Relaxed structures: amorphous Zn41Sn32Ga27 oxide

A learned potential made each cell by melting and quenching, and DFT then relaxed it at 0 K.

A cell of the glass, with its volume free (Ga12O61Sn13Zn17), relaxed in r2SCAN+rVV10:
103
Lattice="10.7594 0 0 0 10.7594 0 0 0 10.7594" pbc="T T T"
O 6.886 4.157 0.02
O 3.133 6.89 0.075
Zn 0.977 4.065 0.246
Zn 1.102 7.139 0.232
Ga 7.034 7.852 0.433
Sn 10.015 9.829 0.383
O 9.735 3.663 0.487
O 5.685 6.459 0.765
O 8.97 8.189 0.845
Ga 5.687 0.128 1.01
Zn 3.848 2.7 1.037
O 1.952 2.782 1.208
O 1.031 5.646 1.369
O 2.371 10.753 1.374
Zn 4.177 7.63 1.572
O 8.393 5.603 1.706
Sn 0.821 1.267 1.769
Ga 6.482 4.822 1.867
O 4.693 4.18 2.037
O 4.775 9.485 2.078
O 7.113 0.299 2.271
O 6.971 7.838 2.324
O 10.402 10.399 2.262
Ga 9.273 3.764 2.371
O 4.722 1.394 2.47
O 7.442 3.263 2.624
Sn 8.944 7.398 2.761
Ga 3.464 0.06 2.871
O 10.279 2.29 2.978
O 0.101 7.663 3.036
O 3.468 6.77 3.17
Sn 1.343 6.117 3.308
Sn 6.463 9.424 3.408
Zn 9.222 0.393 3.607
O 1.885 1.162 3.629
Sn 6.417 1.832 3.708
O 10.361 4.836 3.67
O 6.167 5.438 3.683
O 2.315 4.424 3.921
Sn 4.281 4.728 3.927
O 8.424 9.208 3.921
Zn 1.066 2.996 4.195
O 2.922 9.549 4.172
O 5.632 0.057 4.603
O 8.55 6.673 4.661
O 8.025 1.327 4.816
O 5.775 8.093 4.804
O 5.092 2.992 4.871
Sn 3.68 7.786 5.019
Ga 6.689 6.465 5.083
O 1.776 7.118 5.111
Sn 1.465 10.576 5.113
Ga 9.571 5.148 5.319
O 10.289 10.649 5.312
O 4.367 5.91 5.641
Zn 9.146 8.835 5.569
O 8.368 3.85 5.789
Zn 9.37 2.075 6.034
O 0.375 3.028 5.968
O 2.538 1.101 6.239
Zn 5.802 10.053 6.349
Ga 4.613 2.504 6.62
O 10.433 5.864 6.729
Zn 0.856 7.592 6.712
O 4.118 8.877 6.68
O 7.029 6.131 6.859
O 1.49 9.568 6.966
O 3.143 3.484 7.17
O 9.879 8.471 7.197
Ga 7.497 4.393 7.293
O 4.976 0.854 7.403
Zn 3.554 5.352 7.359
Sn 1.412 2.384 7.591
O 5.974 3.397 7.704
O 6.878 9.244 7.706
Sn 3.266 10.495 7.667
O 10.217 1.446 7.824
Zn 10.459 10.299 7.753
O 1.965 6.475 8.034
Zn 6.246 7.419 8.103
Ga 0.432 5.38 8.296
O 4.706 6.388 8.631
O 8.673 4.071 8.684
Zn 9.2 7.786 8.831
O 2.165 0.979 8.865
O 0.888 3.771 9.016
Zn 3.173 7.694 8.984
Ga 7.31 10.357 9.118
O 3.651 9.469 9.329
O 9.09 9.776 9.339
O 7.513 1.423 9.382
Zn 9.439 2.193 9.537
Sn 5.964 2.759 9.627
O 7.627 6.896 9.635
O 10.285 6.284 9.691
O 4.257 3.843 10.059
Ga 4.483 5.627 10.347
Zn 2.264 10.362 10.321
Sn 8.643 5.165 10.378
O 0.842 8.913 10.365
O 4.97 1.352 10.621
O 6.494 9.566 10.619
O 10.534 0.995 10.754

A cell of the glass, with its volume free (Ga10O58Sn13Zn17), relaxed in r2SCAN+rVV10:
98
Lattice="10.7103 0 0 0 10.7103 0 0 0 10.7103" pbc="T T T"
O 8.83 8.634 0.13
O 9.248 0.748 0.252
O 6.756 2.307 0.306
O 9.717 5.953 0.256
Ga 0.514 1.106 0.48
Sn 3.709 4.851 0.605
Zn 2.408 9.601 0.551
O 2.434 0.991 0.796
Ga 10.706 4.389 0.786
O 0.505 9.933 0.813
Ga 8.62 2.318 0.894
Zn 5.183 7.924 0.884
O 3.535 6.72 1.335
O 5.55 4.827 1.385
O 10.68 2.596 1.466
Sn 8.422 7.02 1.482
Zn 9.43 9.903 1.591
O 3.823 9.207 1.796
O 6.732 8.043 2.138
Sn 5.989 3.052 2.16
O 2.832 3.929 2.233
O 4.726 1.609 2.522
Zn 2.803 1.933 2.481
O 7.967 2.778 2.567
O 10.67 4.972 2.612
O 7.86 5.658 2.833
Ga 3.218 7.807 2.94
O 9.324 8.129 2.998
Zn 4.639 10.521 2.969
O 8.368 10.631 2.993
Sn 1.748 5.067 3.426
Zn 5.975 5.979 3.354
O 1.601 7.023 3.445
Zn 9.008 4.352 3.512
O 1.716 1.088 3.808
O 5.714 4.049 3.91
Sn 7.599 8.994 3.885
Zn 8.458 1.455 4.071
O 4.406 6.937 4.063
O 5.798 9.777 4.229
Zn 10.584 7.456 4.326
O 3.198 9.259 4.448
O 9.54 3.001 4.779
Zn 0.683 2.35 4.897
O 6.765 7.462 5.022
O 1.681 4.081 5.085
Sn 1.618 10.299 5.155
O 6.945 1.653 5.288
Sn 4.879 8.421 5.443
O 9.755 6.25 5.648
O 0.518 8.703 5.639
O 4.083 2.219 5.687
Sn 5.794 3.269 5.735
O 10.698 0.665 5.843
O 8.144 9.769 5.783
Zn 7.826 6.261 6.029
O 7.48 4.323 6.17
Zn 3.014 3.798 6.414
O 4.711 4.809 6.606
Sn 9.118 3.314 6.748
Zn 9.806 9.49 6.74
Sn 6.961 0.369 6.832
O 5.116 10.177 6.774
O 2.316 0.275 6.919
O 0.32 2.904 7.2
O 4.331 7.664 7.239
Ga 3.954 1.174 7.274
Ga 10.364 6.439 7.382
O 8.409 1.7 7.647
Ga 0.729 1.065 7.66
O 5.748 1.958 7.794
O 7.091 6.788 7.855
O 9.355 4.931 8.019
O 1.287 5.828 7.965
O 2.96 2.809 8.111
Sn 5.239 6.024 8.085
O 9.551 7.855 8.293
O 10.453 10.363 8.399
Zn 4.47 9.319 8.537
Zn 1.291 3.838 8.644
O 7.445 10.09 8.554
O 6.384 4.452 9.004
O 3.899 0.372 9.075
Zn 8.882 0.581 9.143
Sn 7.566 8.229 9.257
O 1.038 1.793 9.482
Ga 5.783 2.749 9.496
O 3.821 5.824 9.471
Ga 2.069 6.532 9.48
Sn 8.213 5.097 9.636
O 5.563 8.317 9.745
Ga 2.944 1.75 9.841
O 1.856 8.275 9.841
Zn 10.678 8.887 9.75
O 9.2 3.548 10.346
O 4.18 3.033 10.475
O 1.619 4.846 10.511
O 7.235 6.557 10.538

A cell of the glass, with its volume free (Ga12O61Sn13Zn17), relaxed in r2SCAN+rVV10:
103
Lattice="10.644 0 0 0 10.644 0 0 0 10.644" pbc="T T T"
Zn 0.892 1.963 0.154
O 10.276 3.64 0.303
O 1.223 10.583 0.318
O 3.661 6.52 0.363
O 9.987 7.994 0.414
O 5.601 9.094 0.549
Sn 5.35 1.789 0.633
O 5.686 5.204 0.817
Ga 5.561 7.194 0.85
Ga 2.906 9.765 0.908
O 7.485 2.829 1.229
Sn 3.046 4.7 1.174
O 8.742 10.311 1.414
O 1.111 5.552 1.538
O 1.837 2.908 1.641
Ga 0.616 7.345 1.65
Sn 7.521 4.891 1.69
O 7.431 6.961 1.698
O 4.357 3.17 1.768
O 2.142 8.311 1.858
Zn 8.67 8.447 2.149
Ga 8.162 1.278 2.244
O 6.214 0.898 2.284
Sn 0.12 3.813 2.283
Zn 5.638 9.642 2.479
O 3.699 10.482 2.458
O 9.925 1.932 2.649
O 5.018 7.67 2.707
Zn 3.019 1.846 2.782
O 9.198 4.898 2.81
O 3.372 5.33 3.049
Zn 3.187 7.288 3.228
O 10.247 7.646 3.204
O 6.508 4.584 3.427
O 7.319 9.043 3.495
Ga 4.726 4.189 3.556
Zn 6.553 7.193 3.733
O 1.992 0.919 4.194
Ga 0.227 1.341 4.214
O 4.337 2.455 4.181
O 0.814 3.409 4.161
Ga 3.056 10.09 4.19
O 7.913 1.125 4.269
Zn 9.668 6.102 4.291
Zn 5.843 1.231 4.427
O 10.143 10.259 4.465
O 2.449 8.43 4.679
Ga 8.347 9.95 4.676
Zn 0.499 8.599 4.768
O 7.855 6.437 4.941
O 4.77 10.251 4.988
Zn 6.881 4.533 5.364
O 4.799 4.772 5.472
O 0.322 5.816 5.721
Ga 8.427 2.087 5.86
Zn 3.86 2.96 5.91
O 8.72 3.964 5.931
O 10.419 1.922 6.038
O 6.526 2.347 6.056
Sn 0.504 3.894 6.083
O 5.738 7.643 6.074
O 9.896 8.258 6.322
O 7.647 9.436 6.319
Sn 7.778 7.445 6.642
Sn 4.532 9.211 6.702
Ga 4.835 6.076 6.759
O 2.347 3.711 6.87
O 2.853 10.202 7.083
O 6.703 5.528 7.332
Zn 0.211 6.967 7.329
O 3.593 7.453 7.341
O 8.391 1.091 7.475
O 4.408 2.015 7.539
Zn 9.249 9.846 7.469
Ga 8.547 4.598 7.73
Sn 6.372 1.585 7.974
O 8.942 6.456 8.033
Zn 10.333 1.746 8.13
O 10.304 3.883 8.057
O 5.696 10.131 8.053
O 4.262 5.225 8.413
O 0.236 9.974 8.555
Sn 3.27 3.213 8.657
O 7.399 3.365 8.653
O 1.699 1.844 8.88
O 1.121 6.506 8.914
Sn 2.212 10.526 8.905
Sn 3.032 6.918 9.187
O 8.273 9.142 9.32
Sn 6.132 5.004 9.441
O 6.219 7.083 9.599
Zn 0.42 4.863 9.705
Ga 6.489 9.653 9.706
O 5.039 3.182 9.787
O 2.97 8.87 9.783
O 6.649 0.932 9.923
O 9.73 1.315 9.952
O 2.331 4.31 9.989
Zn 8.378 7.136 9.971
Zn 8.583 2.857 10.239
O 8.104 5.159 10.315
Sn 9.906 9.993 10.425
O 3.73 0.702 10.549

A cell of the glass, with its volume free (Ga10O57Sn13Zn16), relaxed in r2SCAN+rVV10:
96
Lattice="10.621 0 0 0 10.621 0 0 0 10.621" pbc="T T T"
Sn 0.447 0.315 0.022
Sn 7.899 1.624 0.069
O 2.887 7.083 0.051
Zn 6.27 9.612 0.129
O 1.612 9.344 0.329
Sn 0.845 7.506 0.534
O 4.363 9.74 0.517
O 3.119 3.61 0.56
Zn 7.631 4.412 1.001
O 9.049 5.59 0.967
O 6.766 0.5 1.169
O 9.803 8.326 1.302
O 9.676 0.372 1.525
O 1.822 1.032 1.542
O 5.874 4.018 1.46
Zn 8.128 7.191 1.547
O 8.408 2.741 1.698
O 1.203 6.078 1.818
Ga 10.376 5.023 2.153
Zn 3.244 6.732 2.192
Sn 3.362 10.398 2.188
O 0.432 3.29 2.282
O 4.235 1.59 2.355
Sn 2.586 2.847 2.361
O 2.575 8.579 2.651
Zn 6.136 1.088 2.83
O 5.139 6.994 2.801
Sn 9.701 1.905 3.003
O 3.316 4.83 3.048
Zn 5.329 5.079 2.953
Sn 9.375 9.478 3.016
O 7.788 8.232 3.085
O 5.293 9.798 3.573
O 8.086 0.362 3.719
O 9.621 5.581 3.745
Ga 6.117 8.091 3.907
O 0.039 0.391 3.982
O 10.604 8.292 4.089
O 2.804 0.069 4.236
O 2.202 2.866 4.337
O 6.368 4.567 4.384
Zn 8.221 4.513 4.526
Sn 1.972 8.817 4.574
O 5.808 1.729 4.659
O 8.901 2.675 4.696
O 1.954 6.766 4.716
Sn 2.519 4.805 4.94
Ga 0.034 6.538 4.945
Sn 4.583 0.049 5.285
Sn 7.63 1.284 5.524
Zn 5.466 3.503 5.62
O 6.704 7.673 5.672
O 3.814 8.698 5.711
Ga 0.213 0.51 5.836
O 0.722 4.857 5.88
O 1.029 9.53 6.224
Zn 2.667 2.298 6.251
O 3.763 4.048 6.277
O 8.233 5.155 6.327
O 6.328 10.534 6.439
O 0.857 1.971 6.644
O 9.109 0.511 6.689
Ga 8.121 6.966 6.74
O 10.114 7.054 6.726
O 3.987 1.085 6.859
O 6.89 2.679 7.021
Zn 6.214 8.799 7.245
Ga 3.403 8.02 7.362
O 2.391 6.5 7.611
Sn 0.573 5.49 7.803
O 8.086 8.584 7.856
Zn 0.592 8.655 7.924
Zn 5.571 1.365 8.038
Sn 7.854 4.196 8.041
Zn 0.119 2.417 8.322
Ga 8.65 10.34 8.315
O 9.812 4.118 8.416
O 2.441 9.157 8.433
O 4.907 8.126 8.521
O 7.617 6.139 8.557
O 1.861 4.18 8.783
O 7.086 0.353 9.162
O 10.101 9.621 9.244
O 1.517 1.377 9.347
Zn 3.128 5.641 9.275
O 0.076 6.925 9.35
O 4.518 2.313 9.379
O 4.952 5.202 9.478
Zn 5.987 6.757 9.536
Zn 8.791 7.612 9.495
O 9.559 1.465 9.638
Ga 2.705 2.694 9.603
O 7.213 3.367 9.822
Ga 3.265 8.834 10.015
Ga 5.042 3.69 10.52
O 7.139 7.909 10.613

A cell of the glass, with its volume free (Ga12O61Sn13Zn17), relaxed in r2SCAN+rVV10:
103
Lattice="10.91 0 0 0 10.91 0 0 0 10.91" pbc="T T T"
O 7.609 6.604 0.002
O 10.759 5.466 0.053
O 4.51 6.944 0.369
Zn 10.322 1.15 0.461
O 1.41 8.309 0.462
O 2.196 0.343 0.703
O 5.339 0.23 0.844
O 0.587 2.76 0.826
Ga 3.673 5.357 0.831
O 7.281 9.363 0.753
O 8.393 4.261 1.248
Sn 9.204 6.116 1.177
Zn 5.497 2.811 1.468
O 2.064 5.73 1.536
O 3.591 2.332 1.647
O 9.419 0.005 1.681
Ga 7.542 0.159 1.671
Zn 10.122 9.151 1.686
O 5.189 4.761 1.835
O 7.127 1.935 1.909
Sn 3.693 0.187 2.009
Zn 0.67 4.403 1.971
Sn 2.09 7.645 2.248
O 3.486 9.139 2.3
O 8.803 7.7 2.448
Ga 7.122 8.407 2.365
Zn 8.248 3.186 2.843
O 10.261 5.538 2.794
O 0.46 8.404 3.041
O 6.005 7.248 3.191
O 6.832 10.067 3.16
Zn 2.983 2.77 3.541
O 3.288 6.755 3.627
O 3.102 0.843 3.779
Sn 5.542 5.381 3.78
Zn 4.51 8.338 3.786
O 1.488 4.03 3.929
Zn 10.16 7.156 3.923
O 7.158 4.291 4.136
O 9.364 2.769 4.302
O 4.116 4.074 4.365
O 9.073 10.76 4.708
Ga 0.145 3.241 4.921
Ga 7.235 10.587 4.925
O 6.024 0.998 5.196
Sn 2.847 5.469 5.206
O 4.394 9.516 5.199
Ga 3.213 10.87 5.426
O 0.917 1.715 5.61
O 4.889 6.201 5.617
O 9.326 6.883 5.56
Sn 10.667 0.036 5.797
Sn 8.297 3.768 5.777
O 1.504 6.815 5.82
O 1.588 10.06 5.902
O 7.066 9.048 6.041
O 10.231 4.176 6.295
Zn 10.811 6.032 6.511
Zn 5.311 8.363 6.456
Ga 8.609 8.203 6.596
O 3.647 1.143 6.774
Ga 5.511 1.68 6.789
O 2.415 4.275 6.77
O 7.635 2.226 6.9
O 7.488 5.161 6.869
Zn 1.929 8.41 6.913
O 10.136 9.24 6.853
Zn 2.144 2.339 7.126
Zn 5.608 5.236 7.168
O 3.767 8.005 7.487
O 10.101 0.842 7.627
O 5.095 3.348 7.557
O 8.23 7.461 8.266
Sn 8.265 1.142 8.435
Zn 8.61 5.591 8.378
O 10.712 5.892 8.43
O 6.197 0.798 8.475
Zn 2.401 4.831 8.567
Ga 10.407 10.039 8.579
O 0.96 8.786 8.771
O 5.207 5.85 8.943
O 1.449 2.963 9.002
O 8.566 10.093 9.022
O 8.873 3.867 9.193
Ga 4.817 3.181 9.327
Zn 10.77 4.031 9.443
Sn 4.159 7.561 9.374
O 5.885 8.871 9.353
O 2.382 6.473 9.478
O 3.913 1.552 9.692
O 3.453 9.531 9.808
Sn 5.055 10.709 9.808
Sn 0.505 7.104 9.898
O 0.303 0.076 9.991
Sn 7.832 8.44 9.959
O 8.505 1.517 10.395
O 3.433 4.048 10.381
Ga 1.726 9.868 10.377
O 6.163 3.528 10.529
Ga 8.003 3.262 10.691
Zn 6.043 5.597 10.743
Sn 2.308 2.271 10.798
O 9.766 8.049 10.788
